Relaxed structures from a DFT study of an adatom of O on free-standing monolayer h-BN

They can include metastable forms and reference structures, such as a clean host or a free molecule. Learned potentials proposed many of the starting structures, and made any amorphous part.

A slab (B81N81O, charge +2), relaxed in r2SCAN+rVV10:
163
Lattice="22.4948 0 0 -11.2474 19.4811 0 0 0 16" pbc="T T F"
N 2.541 5.842 6.707
N 0.031 5.877 6.703
B 1.299 6.581 6.69
N 1.311 3.736 6.834
B 2.562 4.412 6.839
B 0.11 4.492 6.836
B 3.789 6.542 6.846
N 1.271 8.002 6.778
N 3.774 7.98 6.871
B 0.009 8.696 6.913
B 2.524 8.71 6.859
N 5.012 5.79 6.994
B -1.233 6.525 6.966
N -1.243 7.958 6.997
B 5.024 8.685 6.995
N -0.003 10.13 7.018
N 2.507 10.14 6.969
B 1.25 10.855 7.036
N 3.732 3.639 7.113
B 4.999 4.35 7.127
B 6.264 6.503 7.086
N 6.265 7.945 7.066
N 5.01 10.12 7.061
B -1.258 10.844 7.149
B 3.759 10.846 7.06
N 1.238 12.29 7.148
N -2.422 5.722 7.234
N 7.506 5.774 7.211
N 8.765 7.928 7.243
B -2.491 8.67 7.172
B 7.518 8.654 7.168
N -2.499 10.11 7.211
N 7.51 10.096 7.203
B 6.258 10.825 7.17
N -1.265 12.285 7.229
N 3.744 12.282 7.169
B -0.014 13.008 7.229
B 2.489 13.004 7.208
N 6.227 3.623 7.289
N -1.007 3.685 7.284
B 7.494 4.332 7.296
B 8.764 6.488 7.268
N -3.712 7.908 7.3
B 10.016 8.641 7.319
N 10.012 10.083 7.34
B -3.748 10.829 7.324
B 8.761 10.807 7.303
N 6.246 12.26 7.258
B -2.518 13.008 7.328
B 4.996 12.988 7.267
N -0.024 14.449 7.322
N 2.482 14.442 7.321
B 3.629 2.212 7.394
B 6.18 2.186 7.417
B 1.119 2.455 7.414
N 8.739 3.611 7.395
B -2.387 4.278 7.449
B 10.003 4.322 7.413
N 10.013 5.763 7.36
B -3.688 6.458 7.351
B 11.272 6.474 7.402
N 11.27 7.917 7.38
B -4.969 8.636 7.386
B 12.524 8.636 7.426
N -4.983 10.086 7.387
N 12.516 10.077 7.438
B -6.236 10.812 7.445
B 11.263 10.797 7.416
N 8.75 12.244 7.374
N -3.761 12.276 7.365
B -5.014 12.999 7.446
B 7.496 12.962 7.369
N 4.983 14.423 7.386
N -2.529 14.451 7.391
B 3.734 15.15 7.41
B -1.28 15.172 7.388
B 1.23 15.167 7.365
B 7.44 0.022 7.521
B 9.962 0.011 7.518
N 4.891 1.487 7.489
N 7.441 1.465 7.476
N 9.973 1.452 7.509
B 8.716 2.173 7.46
B 11.242 2.161 7.526
N 11.259 3.602 7.489
B 12.524 4.314 7.515
N 15.047 5.743 7.539
N 17.572 5.725 7.506
N 12.527 5.754 7.471
B 13.783 6.467 7.49
B 16.302 6.459 7.503
N 13.779 7.91 7.462
N 16.287 7.903 7.455
B 15.03 8.631 7.462
N 15.017 10.078 7.463
B 13.762 10.801 7.472
N 11.253 12.24 7.474
N 13.753 12.246 7.51
N -6.25 12.26 7.474
B 9.998 12.956 7.476
B 12.5 12.964 7.535
B 14.994 12.98 7.522
N -5.028 14.45 7.492
N 7.481 14.396 7.49
B 6.23 15.123 7.509
B -3.781 15.174 7.465
N -3.798 16.623 7.509
N -1.285 16.614 7.452
N 1.226 16.606 7.456
N 3.731 16.59 7.529
B -2.541 17.339 7.493
B -0.027 17.328 7.478
B 2.479 17.318 7.529
N -2.548 18.782 7.516
N -0.026 18.77 7.526
B 4.905 0.044 7.593
B 12.484 0.002 7.569
N 12.499 1.443 7.58
N 2.283 1.546 7.605
B 13.763 2.152 7.623
N 13.784 3.594 7.588
B 15.05 4.301 7.604
B 17.587 4.282 7.644
N -7.516 14.431 7.577
N 9.988 14.391 7.593
N 12.489 14.404 7.624
B 8.729 15.095 7.623
B 13.726 15.144 7.648
B -6.281 15.176 7.565
N -6.306 16.63 7.614
B -5.056 17.349 7.567
N -5.078 18.798 7.565
N 2.488 18.759 7.599
N 15.022 1.431 7.701
N -0.419 2.515 7.706
N 18.884 3.545 7.74
N 16.32 3.58 7.688
B 11.236 15.106 7.696
N -8.786 16.593 7.745
N 6.222 16.557 7.662
B 4.981 17.296 7.656
B -7.562 17.354 7.706
N -7.613 18.825 7.719
B 3.745 19.468 7.689
B 16.29 2.137 7.766
N 8.709 16.517 7.806
B 7.465 17.242 7.843
N 4.991 18.739 7.762
B 2.359 0.065 7.864
N 17.541 1.411 7.921
N 11.223 16.536 7.888
B 12.461 17.282 7.929
B 6.237 19.44 7.925
B 18.816 2.099 8.029
B 9.95 17.2 7.995
N 7.458 18.676 8.048
N -10.057 18.724 8.168
N 9.924 18.585 8.336
B 8.686 19.332 8.33
N 19.982 1.314 8.435
B 21.369 1.637 8.582
B 11.176 19.218 8.636
O -0.198 0.934 9.31

A slab (B81N81O, charge +2), relaxed in r2SCAN+rVV10:
163
Lattice="22.4948 0 0 -11.2474 19.4811 0 0 0 16" pbc="T T F"
B 9.999 -0.001 7.125
B 12.497 -0.001 7.112
B 14.996 -0.001 7.131
N 9.998 1.442 7.119
N 12.497 1.442 7.108
N 14.996 1.442 7.125
B 8.75 2.165 7.131
B 11.248 2.164 7.11
B 13.747 2.164 7.112
B 16.245 2.165 7.137
N 3.754 3.613 7.147
N 6.251 3.608 7.137
N 8.75 3.607 7.119
N 11.248 3.607 7.108
N 13.746 3.607 7.11
N 16.245 3.607 7.125
N 18.743 3.608 7.143
B -0.003 4.332 7.14
B 2.502 4.332 7.138
B 5.004 4.333 7.131
B 7.501 4.33 7.121
B 9.999 4.329 7.111
B 12.497 4.328 7.108
B 14.996 4.329 7.115
B 17.494 4.33 7.127
B 19.99 4.333 7.136
N -2.501 5.774 7.115
N 0 5.772 7.111
N 2.5 5.772 7.109
N 5.001 5.774 7.11
N 7.5 5.772 7.11
N 9.998 5.772 7.109
N 12.497 5.772 7.11
N 14.996 5.772 7.113
N 17.495 5.772 7.115
B -3.751 6.495 7.11
B -1.251 6.494 7.106
B 1.25 6.494 7.103
B 3.75 6.494 7.103
B 6.25 6.495 7.106
B 8.749 6.493 7.109
B 11.248 6.493 7.111
B 13.747 6.493 7.113
B 16.246 6.493 7.113
N -3.749 7.937 7.104
N -1.25 7.937 7.096
N 1.25 7.936 7.093
N 3.749 7.937 7.094
N 6.249 7.937 7.101
N 8.748 7.936 7.11
N 11.248 7.936 7.117
N 13.747 7.936 7.118
N 16.246 7.936 7.112
B -4.999 8.657 7.109
B -2.5 8.658 7.099
B 0 8.658 7.093
B 2.5 8.658 7.092
B 4.999 8.658 7.098
B 7.498 8.657 7.108
B 9.998 8.657 7.118
B 12.497 8.656 7.124
B 14.997 8.657 7.119
N -4.998 10.1 7.115
N -2.499 10.101 7.1
N 0 10.101 7.092
N 2.499 10.101 7.092
N 4.999 10.101 7.1
N 7.498 10.1 7.115
N 9.997 10.1 7.13
N 12.497 10.1 7.139
N 14.997 10.1 7.13
B -6.248 10.82 7.13
B -3.748 10.822 7.11
B -1.249 10.822 7.096
B 1.25 10.822 7.091
B 3.749 10.822 7.097
B 6.248 10.822 7.111
B 8.747 10.82 7.131
B 11.246 10.821 7.148
B 13.748 10.821 7.148
N -6.247 12.263 7.146
N -3.748 12.265 7.119
N -1.249 12.266 7.099
N 1.25 12.266 7.092
N 3.749 12.266 7.1
N 6.248 12.265 7.122
N 8.746 12.263 7.149
B -4.997 12.986 7.143
B -2.499 12.987 7.113
B 0 12.987 7.096
B 2.499 12.987 7.097
B 4.999 12.987 7.116
B 7.497 12.986 7.147
N -2.499 14.43 7.123
N 0 14.43 7.1
N 2.499 14.43 7.102
N 4.999 14.43 7.128
B -1.249 15.152 7.114
B 1.25 15.151 7.102
B 3.749 15.152 7.118
N -1.25 16.594 7.122
N 1.25 16.595 7.108
N 3.749 16.594 7.128
B -2.499 17.315 7.147
B 0 17.316 7.114
B 2.5 17.316 7.117
N -2.499 18.759 7.147
N 0 18.759 7.114
N 2.499 18.759 7.118
B 7.501 0.001 7.177
B 17.494 0.001 7.186
N 5.003 1.444 7.217
N 7.501 1.443 7.159
N 17.494 1.443 7.167
N 19.991 1.444 7.223
N 2.509 1.455 7.248
B 1.25 2.174 7.224
B 3.764 2.177 7.198
B 6.254 2.166 7.169
B 18.741 2.166 7.176
B 21.231 2.177 7.203
N -1.254 3.613 7.151
N 1.25 3.608 7.161
N 11.247 12.263 7.179
N 13.748 12.263 7.178
B -7.495 12.984 7.179
B 9.995 12.984 7.182
B 12.497 12.984 7.214
N -7.493 14.423 7.222
N -4.997 14.429 7.169
N 7.497 14.429 7.175
N 9.993 14.423 7.226
B -6.247 15.148 7.223
B 8.747 15.148 7.23
B -3.748 15.152 7.155
B 6.248 15.152 7.162
N -3.749 16.594 7.172
N 6.249 16.594 7.182
B -4.998 17.315 7.226
B 4.999 17.315 7.155
B 7.497 17.315 7.236
N -4.996 18.759 7.231
N 4.998 18.759 7.156
N 7.496 18.759 7.24
B 5.007 0.002 7.279
B 19.988 0.002 7.287
N -0.009 1.455 7.251
N 12.497 14.423 7.29
B -8.74 15.144 7.313
B 11.239 15.144 7.315
N -6.247 16.593 7.272
N 8.747 16.593 7.281
B 2.551 0.04 7.403
B 22.444 0.04 7.406
N -8.731 16.569 7.446
B -7.5 17.303 7.385
B 10 17.303 7.392
N -7.493 18.762 7.387
N 9.992 18.762 7.393
N 11.231 16.569 7.45
N -9.997 18.831 7.576
B 12.498 17.25 7.771
O -9.996 18.152 8.909

A slab (B81N81O), relaxed in r2SCAN+rVV10:
163
Lattice="22.4948 0 0 -11.2474 19.4811 0 0 0 16" pbc="T T F"
B 7.506 0.002 7.133
B 10.001 0.001 7.119
B 12.498 0 7.118
B 14.996 0 7.128
N 7.501 1.444 7.146
N 9.999 1.444 7.124
N 12.497 1.443 7.119
N 14.995 1.443 7.124
B 8.751 2.166 7.138
B 11.249 2.165 7.123
B 13.748 2.165 7.121
B 16.246 2.164 7.136
N 8.749 3.608 7.145
N 11.248 3.608 7.127
N 13.747 3.608 7.121
N 16.245 3.608 7.129
B 9.999 4.33 7.138
B 12.498 4.329 7.125
B 14.997 4.329 7.123
B 17.496 4.329 7.135
N -2.501 5.775 7.139
N 9.998 5.772 7.143
N 12.497 5.772 7.128
N 14.996 5.772 7.121
N 17.495 5.773 7.124
B -3.75 6.494 7.126
B -1.25 6.494 7.146
B 11.248 6.493 7.138
B 13.747 6.493 7.125
B 16.247 6.493 7.12
N -3.749 7.938 7.12
N -1.25 7.938 7.133
N 11.247 7.936 7.143
N 13.747 7.936 7.127
N 16.246 7.937 7.118
B -4.999 8.657 7.118
B -2.499 8.658 7.123
B 0 8.658 7.138
B 12.497 8.657 7.138
B 14.997 8.656 7.123
N -4.998 10.1 7.116
N -2.499 10.102 7.119
N 0 10.102 7.13
N 2.499 10.101 7.145
N 12.497 10.1 7.144
N 14.997 10.1 7.124
B -6.248 10.819 7.119
B -3.749 10.822 7.116
B -1.249 10.823 7.122
B 1.25 10.823 7.135
B 3.749 10.823 7.149
B 13.747 10.819 7.137
N -6.247 12.263 7.118
N -3.749 12.265 7.113
N -1.25 12.266 7.119
N 1.25 12.266 7.129
N 3.749 12.266 7.145
N 13.747 12.263 7.144
B -4.998 12.985 7.114
B -2.499 12.987 7.115
B 0 12.987 7.122
B 2.499 12.987 7.135
B 14.998 12.98 7.132
N -7.495 14.423 7.136
N -4.998 14.43 7.114
N -2.499 14.43 7.113
N 0 14.43 7.119
N 2.499 14.43 7.131
B -6.246 15.147 7.129
B -3.747 15.151 7.113
B -1.249 15.152 7.115
B 1.25 15.152 7.123
B 3.749 15.152 7.139
N -6.248 16.594 7.142
N -3.748 16.595 7.114
N -1.249 16.595 7.114
N 1.249 16.595 7.119
N 3.748 16.594 7.134
B -4.994 17.317 7.129
B -2.497 17.317 7.114
B 0.001 17.317 7.116
B 2.5 17.316 7.124
B 4.998 17.317 7.148
N -4.991 18.76 7.137
N -2.496 18.76 7.119
N 0.001 18.759 7.116
N 2.499 18.759 7.121
N 4.996 18.759 7.141
B 5.017 0.006 7.185
B 17.493 0 7.164
N 5.002 1.445 7.213
N 17.493 1.444 7.159
B 6.253 2.168 7.179
B 18.746 2.165 7.191
N -1.253 3.615 7.202
N 3.75 3.609 7.239
N 6.25 3.609 7.182
N 18.744 3.61 7.158
B -2.501 4.331 7.163
B -0.003 4.331 7.212
B 2.496 4.329 7.232
B 4.999 4.331 7.199
B 7.5 4.331 7.162
N 0 5.774 7.171
N 2.499 5.772 7.19
N 4.999 5.772 7.181
N 7.499 5.773 7.162
B 1.248 6.494 7.171
B 3.748 6.494 7.178
B 6.249 6.494 7.169
B 8.749 6.494 7.154
N 1.25 7.937 7.152
N 3.749 7.937 7.163
N 6.249 7.937 7.164
N 8.748 7.937 7.157
B 2.499 8.658 7.154
B 4.998 8.658 7.162
B 7.498 8.658 7.162
B 9.998 8.658 7.153
N 4.999 10.101 7.157
N 7.498 10.101 7.164
N 9.997 10.101 7.161
B 6.248 10.823 7.162
B 8.747 10.822 7.168
B 11.247 10.821 7.161
N 6.249 12.266 7.164
N 8.748 12.265 7.18
N 11.247 12.264 7.18
B 4.998 12.988 7.154
B 7.498 12.988 7.178
B 9.996 12.986 7.198
B 12.496 12.982 7.176
N 4.998 14.43 7.153
N 7.498 14.431 7.19
N 9.997 14.429 7.236
N 12.497 14.427 7.21
B 13.751 15.134 7.183
B 6.248 15.153 7.172
B 8.746 15.155 7.231
N -8.741 16.58 7.222
N 6.247 16.594 7.172
B -7.49 17.312 7.198
B 7.496 17.318 7.213
N -7.482 18.761 7.225
N 7.49 18.759 7.203
B 19.988 -0.001 7.29
N 19.989 1.447 7.265
B -1.253 2.172 7.29
B 3.752 2.171 7.275
N 1.249 3.609 7.262
B 11.244 15.146 7.272
N 8.747 16.595 7.261
B 2.558 0.023 7.381
N 2.504 1.445 7.374
N -0.014 1.47 7.422
B 1.231 2.167 7.368
N 11.248 16.59 7.369
B 9.986 17.332 7.366
B 12.506 17.254 7.379
N 9.968 18.758 7.422
N -9.936 18.724 7.543
B 22.439 0.033 7.745
O -10.519 19.062 8.887

A slab (B81N81O, charge +1, net moment 1 μB), relaxed in r2SCAN+rVV10:
163
Lattice="22.4948 0 0 -11.2474 19.4811 0 0 0 16" pbc="T T F"
B 7.505 0.003 7.12
B 10.001 0.001 7.08
B 12.497 -0.001 7.074
B 14.995 0 7.1
N 7.5 1.444 7.133
N 9.999 1.444 7.086
N 12.498 1.443 7.073
N 14.996 1.443 7.093
B 8.751 2.166 7.111
B 11.248 2.166 7.08
B 13.748 2.165 7.079
B 16.245 2.163 7.114
N 8.749 3.609 7.118
N 11.248 3.608 7.085
N 13.747 3.607 7.078
N 16.247 3.607 7.101
B 7.5 4.331 7.146
B 9.999 4.33 7.102
B 12.497 4.328 7.081
B 14.996 4.33 7.084
B 17.497 4.331 7.115
N -2.5 5.774 7.133
N 7.499 5.773 7.143
N 9.998 5.772 7.108
N 12.498 5.772 7.085
N 14.997 5.772 7.079
N 17.496 5.772 7.095
B -3.75 6.495 7.103
B -1.249 6.496 7.142
B 8.749 6.493 7.126
B 11.247 6.494 7.099
B 13.748 6.494 7.082
B 16.247 6.493 7.082
N -3.749 7.937 7.087
N -1.249 7.937 7.114
N 1.25 7.937 7.144
N 6.249 7.937 7.149
N 8.748 7.937 7.131
N 11.248 7.936 7.109
N 13.747 7.936 7.087
N 16.247 7.936 7.077
B -4.998 8.658 7.077
B -2.499 8.658 7.092
B 0 8.659 7.119
B 2.501 8.659 7.142
B 4.999 8.657 7.149
B 7.498 8.658 7.142
B 9.999 8.658 7.127
B 12.497 8.656 7.104
B 14.996 8.657 7.083
N -4.998 10.1 7.074
N -2.499 10.101 7.079
N 0 10.101 7.1
N 2.5 10.101 7.123
N 4.999 10.101 7.14
N 7.498 10.101 7.149
N 9.998 10.1 7.144
N 12.497 10.1 7.12
N 14.997 10.1 7.09
B -6.248 10.82 7.083
B -3.75 10.823 7.073
B -1.249 10.823 7.083
B 1.25 10.822 7.105
B 3.749 10.823 7.129
B 6.249 10.823 7.148
B 11.247 10.821 7.148
B 13.747 10.82 7.114
N -6.248 12.263 7.092
N -3.749 12.266 7.07
N -1.25 12.266 7.073
N 1.25 12.266 7.093
N 3.749 12.266 7.122
N 13.747 12.263 7.136
B -4.998 12.986 7.082
B -2.499 12.987 7.069
B -0.001 12.988 7.079
B 2.5 12.987 7.104
B 4.999 12.986 7.14
B 14.998 12.98 7.122
N -7.496 14.424 7.142
N -4.999 14.43 7.091
N -2.5 14.431 7.069
N 0 14.43 7.072
N 2.5 14.43 7.097
N 4.999 14.43 7.141
B -6.247 15.148 7.127
B -3.749 15.152 7.082
B -1.249 15.152 7.068
B 1.25 15.151 7.08
B 3.748 15.152 7.116
N -3.749 16.595 7.09
N -1.249 16.595 7.068
N 1.25 16.595 7.075
N 3.749 16.594 7.11
B -4.994 17.318 7.126
B -2.498 17.317 7.08
B 0 17.317 7.069
B 2.5 17.316 7.088
B 4.997 17.315 7.138
N -4.992 18.761 7.141
N -2.496 18.76 7.089
N 0.001 18.76 7.07
N 2.499 18.759 7.083
N 4.997 18.759 7.129
B 5.017 0.006 7.206
B 17.493 -0.001 7.167
N 5.002 1.446 7.234
N 17.495 1.443 7.155
B 6.254 2.168 7.181
B 18.743 2.166 7.198
N -1.252 3.615 7.228
N 6.25 3.609 7.181
N 18.745 3.609 7.157
B -2.5 4.332 7.169
B -0.003 4.332 7.241
B 5.002 4.33 7.208
N 0 5.774 7.184
N 2.5 5.772 7.205
N 4.999 5.773 7.183
B 1.25 6.494 7.179
B 3.749 6.494 7.182
B 6.25 6.495 7.158
N 3.749 7.936 7.156
B 8.748 10.821 7.158
N 6.249 12.266 7.155
N 8.748 12.265 7.182
N 11.247 12.263 7.182
B 7.497 12.987 7.181
B 9.998 12.984 7.209
B 12.496 12.981 7.183
N 7.498 14.43 7.203
N 12.497 14.426 7.235
B 13.751 15.133 7.207
B 6.249 15.151 7.176
N -6.249 16.595 7.153
N 6.247 16.594 7.181
B -7.49 17.312 7.228
B 7.494 17.317 7.238
N 7.49 18.758 7.226
N 19.99 1.446 7.292
B -1.251 2.176 7.324
B 3.755 2.171 7.308
N 1.249 3.609 7.302
N 3.751 3.609 7.265
B 2.499 4.331 7.26
N 9.997 14.428 7.264
B 11.245 15.144 7.307
B 8.746 15.151 7.258
N -8.742 16.581 7.26
N 8.746 16.595 7.3
N -7.483 18.761 7.26
B 8.738 19.476 7.323
B 2.561 0.024 7.427
N 2.505 1.446 7.419
B 1.236 2.169 7.415
N 11.248 16.589 7.418
B 9.987 17.326 7.414
B 12.507 17.251 7.427
N -0.014 1.47 7.469
N 9.967 18.758 7.469
N -9.934 18.723 7.602
B 22.436 0.034 7.792
O -10.525 19.063 8.932

A slab (B81N81O, charge +1, net moment 1 μB), relaxed in r2SCAN+rVV10:
163
Lattice="22.4948 0 0 -11.2474 19.4811 0 0 0 16" pbc="T T F"
B 12.497 -0.001 7.019
N 9.998 1.442 7.041
N 12.497 1.443 7.019
B 11.247 2.164 7.023
B 13.748 2.166 7.041
N 11.248 3.607 7.021
B 9.999 4.329 7.028
B 12.498 4.328 7.036
N 7.498 5.772 7.043
N 9.998 5.772 7.021
N 12.498 5.772 7.046
B 8.748 6.493 7.024
B 11.248 6.494 7.035
N 6.249 7.937 7.03
N 8.748 7.936 7.018
N 11.248 7.936 7.05
B 4.999 8.658 7.043
B 7.498 8.658 7.019
B 9.999 8.658 7.04
N 4.999 10.101 7.026
N 7.499 10.101 7.021
B 3.749 10.823 7.04
B 6.25 10.823 7.021
B 8.749 10.82 7.049
N 3.75 12.266 7.027
N 6.25 12.266 7.027
B 2.501 12.988 7.04
B 5 12.987 7.025
N 2.5 14.43 7.027
N 5 14.431 7.031
B 1.25 15.151 7.04
B 3.749 15.152 7.026
N 1.25 16.595 7.026
N 3.75 16.595 7.028
B 0 17.316 7.043
B 2.5 17.317 7.022
N 0 18.759 7.029
N 2.499 18.76 7.022
B 7.501 -0.001 7.149
B 10 0 7.053
B 14.995 0.001 7.051
B 17.491 0.003 7.136
N 7.5 1.443 7.129
N 14.997 1.444 7.063
B 8.749 2.163 7.072
B 16.245 2.166 7.116
N 6.249 3.608 7.13
N 8.748 3.607 7.053
N 13.747 3.608 7.051
N 16.246 3.609 7.131
B 7.497 4.33 7.073
B 14.996 4.33 7.095
N 4.999 5.774 7.101
N 14.997 5.772 7.111
B 3.749 6.495 7.123
B 6.25 6.495 7.055
B 13.748 6.494 7.086
N 3.749 7.937 7.083
N 13.747 7.936 7.11
B 2.5 8.659 7.104
B 12.498 8.657 7.093
N 0.001 10.101 7.138
N 2.5 10.101 7.074
N 9.999 10.1 7.061
N 12.498 10.1 7.128
B 1.25 10.822 7.094
B 11.248 10.82 7.113
N -1.249 12.266 7.138
N 1.25 12.266 7.071
N 8.748 12.263 7.075
B 0 12.987 7.094
B 7.499 12.986 7.059
B 9.998 12.981 7.133
N 0 14.43 7.073
N 7.5 14.431 7.084
B 8.748 15.148 7.147
B -1.248 15.152 7.103
B 6.25 15.152 7.064
N -1.249 16.594 7.082
N 6.25 16.596 7.085
B -2.498 17.314 7.121
B 4.998 17.317 7.06
B 7.495 17.318 7.148
N -2.497 18.758 7.099
N 4.997 18.76 7.077
N 17.495 1.445 7.158
B 6.252 2.166 7.181
B 18.741 2.168 7.228
N 3.753 3.615 7.232
N 18.744 3.609 7.234
B 4.999 4.331 7.151
B 17.495 4.33 7.184
N -2.5 5.773 7.244
N 2.5 5.774 7.191
N 17.496 5.773 7.187
B -3.75 6.495 7.213
B -1.249 6.495 7.235
B 1.25 6.494 7.201
B 16.246 6.493 7.155
N -3.749 7.937 7.204
N -1.249 7.937 7.203
N 1.25 7.937 7.156
N 16.246 7.936 7.169
B -4.998 8.658 7.192
B -2.499 8.658 7.199
B 0 8.659 7.167
B 14.996 8.658 7.154
N -4.998 10.101 7.202
N -2.499 10.101 7.186
N 14.997 10.1 7.185
B -6.248 10.821 7.21
B -3.749 10.823 7.198
B -1.248 10.823 7.155
B 13.748 10.821 7.181
N -6.248 12.265 7.241
N -3.748 12.266 7.202
N 11.249 12.263 7.155
N 13.748 12.263 7.23
B -4.997 12.987 7.233
B -2.498 12.986 7.166
B 12.498 12.981 7.225
N -4.998 14.43 7.249
N -2.499 14.43 7.155
N 9.996 14.424 7.173
B -3.748 15.151 7.199
N -3.747 16.594 7.189
N 8.749 16.595 7.188
N -4.99 18.758 7.23
N 7.493 18.761 7.175
B 19.978 0.006 7.259
N 5.005 1.446 7.294
N 19.992 1.446 7.293
B 3.751 2.176 7.337
N -1.251 3.61 7.327
N 1.251 3.61 7.341
B -2.502 4.33 7.269
B 0.001 4.332 7.31
B 2.503 4.332 7.257
N 0.001 5.773 7.251
B -7.498 12.984 7.266
N -7.496 14.428 7.324
N 12.498 14.426 7.29
B 11.244 15.133 7.257
B -6.245 15.151 7.308
N -6.245 16.595 7.339
N 11.242 16.581 7.32
B -4.994 17.317 7.256
B 9.99 17.312 7.281
N 9.983 18.761 7.321
B -6.237 19.477 7.336
B -1.255 2.171 7.369
B -8.745 15.144 7.367
B 22.434 0.024 7.488
N -0.004 1.446 7.478
N 2.516 1.471 7.503
B 1.265 2.17 7.46
N -8.747 16.589 7.476
B -7.486 17.326 7.458
B 12.488 17.251 7.487
N -7.465 18.759 7.502
N -10.06 18.723 7.66
B 2.564 0.036 7.833
O -9.454 19.072 8.981

A slab (B81N81O, charge +2), relaxed in HSE06:
163
Lattice="22.4557 0 0 -11.2278 19.4472 0 0 0 16" pbc="T T F"
N 2.541 5.83 6.71
N 0.034 5.864 6.708
B 1.303 6.571 6.686
N 1.314 3.727 6.848
B 0.122 4.488 6.846
B 3.788 6.532 6.85
N 1.271 7.987 6.764
B 2.523 8.697 6.846
B 2.566 4.405 6.851
N 3.77 7.965 6.864
B 0.01 8.682 6.897
N 5.005 5.779 7.014
B -1.231 6.515 6.965
N -1.24 7.941 6.984
B 5.019 8.67 6.992
N -0.003 10.111 7.006
N 2.504 10.123 6.958
B 1.249 10.837 7.031
N 3.728 3.632 7.136
B 6.257 6.492 7.107
N 6.256 7.931 7.073
N 5.002 10.102 7.055
B -1.256 10.826 7.142
B 3.754 10.829 7.058
B 4.994 4.343 7.156
N -2.417 5.711 7.24
N 7.494 5.764 7.246
B 7.507 8.639 7.173
B -2.488 8.655 7.157
N -2.495 10.091 7.196
N 7.498 10.079 7.198
B 6.249 10.806 7.167
N -1.263 12.262 7.238
N 1.236 12.267 7.162
N 3.738 12.26 7.182
B 2.485 12.981 7.233
N 6.217 3.617 7.332
N -0.995 3.679 7.322
B 7.483 4.326 7.341
B 8.75 6.477 7.299
N -3.706 7.893 7.287
N 8.75 7.914 7.257
B 10 8.626 7.324
N 9.996 10.065 7.331
B -3.743 10.81 7.311
B 8.747 10.788 7.294
N 6.236 12.239 7.263
B -2.513 12.984 7.343
B -0.014 12.985 7.252
B 4.987 12.965 7.287
B 3.627 2.209 7.423
B 1.131 2.454 7.436
N 8.725 3.606 7.449
N 9.996 5.753 7.399
B -3.684 6.448 7.35
B 11.253 6.463 7.43
N 11.252 7.903 7.391
N 16.259 7.888 7.445
B -4.962 8.621 7.37
B 12.502 8.621 7.425
N -4.975 10.067 7.369
N 12.495 10.06 7.423
N 14.991 10.06 7.444
B -6.226 10.794 7.427
B 11.244 10.779 7.4
N 8.735 12.224 7.365
N -3.754 12.254 7.364
B 7.484 12.939 7.374
B -5.005 12.976 7.447
N -2.524 14.424 7.425
N -0.023 14.422 7.367
N 2.477 14.414 7.369
N 4.973 14.395 7.426
B -1.277 15.144 7.436
B 1.228 15.138 7.419
N 4.882 1.486 7.53
N 7.428 1.463 7.533
B 6.172 2.183 7.465
B 8.701 2.169 7.519
N 11.239 3.596 7.544
B -2.391 4.279 7.469
B 9.986 4.315 7.463
N 12.506 5.744 7.503
N 17.542 5.714 7.511
B 16.272 6.448 7.506
B 13.759 6.456 7.507
N 13.756 7.896 7.463
B 15.003 8.616 7.452
B 13.738 10.782 7.453
N -6.239 12.238 7.462
N 11.235 12.219 7.455
N 13.729 12.225 7.491
B 9.981 12.933 7.466
B 12.479 12.941 7.518
B 14.968 12.958 7.511
N -5.02 14.424 7.51
N 7.467 14.37 7.51
B -3.775 15.147 7.5
B 3.727 15.121 7.463
B 6.218 15.093 7.548
N -1.283 16.584 7.514
N 1.224 16.574 7.524
B -0.028 17.296 7.546
B 4.898 0.044 7.635
B 7.427 0.022 7.58
B 9.945 0.01 7.585
B 12.461 0.001 7.638
N 9.956 1.45 7.572
N 12.478 1.44 7.643
N 2.278 1.545 7.632
B 11.222 2.157 7.588
N 13.761 3.587 7.634
B 12.502 4.306 7.56
B 15.023 4.293 7.635
N 15.022 5.732 7.556
N -7.503 14.406 7.577
N 9.971 14.365 7.593
N 12.468 14.38 7.616
B -6.27 15.149 7.581
B 8.713 15.065 7.64
B 13.702 15.116 7.65
N -6.295 16.601 7.644
N -3.791 16.593 7.558
N 3.723 16.558 7.595
B -5.046 17.318 7.612
B -2.536 17.308 7.553
B 2.474 17.285 7.599
N -2.544 18.749 7.579
N -0.026 18.737 7.595
N -5.069 18.766 7.616
B 13.739 2.149 7.678
N -0.428 2.543 7.742
N 16.293 3.573 7.717
B 17.554 4.275 7.66
B 11.216 15.078 7.697
N 6.21 16.524 7.714
B -7.548 17.323 7.732
B 4.971 17.262 7.717
N 2.484 18.725 7.669
N 14.997 1.428 7.755
B 16.26 2.133 7.806
N 18.854 3.538 7.757
N 8.693 16.485 7.839
N -8.771 16.564 7.759
N 4.982 18.704 7.822
N -7.601 18.793 7.752
B 3.738 19.433 7.752
B 2.356 0.061 7.892
N 11.204 16.505 7.903
B 7.451 17.206 7.888
B 12.44 17.248 7.947
N 17.513 1.408 7.957
B 18.782 2.094 8.048
B 9.933 17.163 8.025
B 6.225 19.403 7.973
N 7.445 18.639 8.093
N -10.04 18.689 8.192
N 19.951 1.308 8.446
N 9.908 18.546 8.374
B 8.672 19.29 8.362
B 21.326 1.633 8.606
B 11.158 19.178 8.66
O -0.193 0.94 9.314
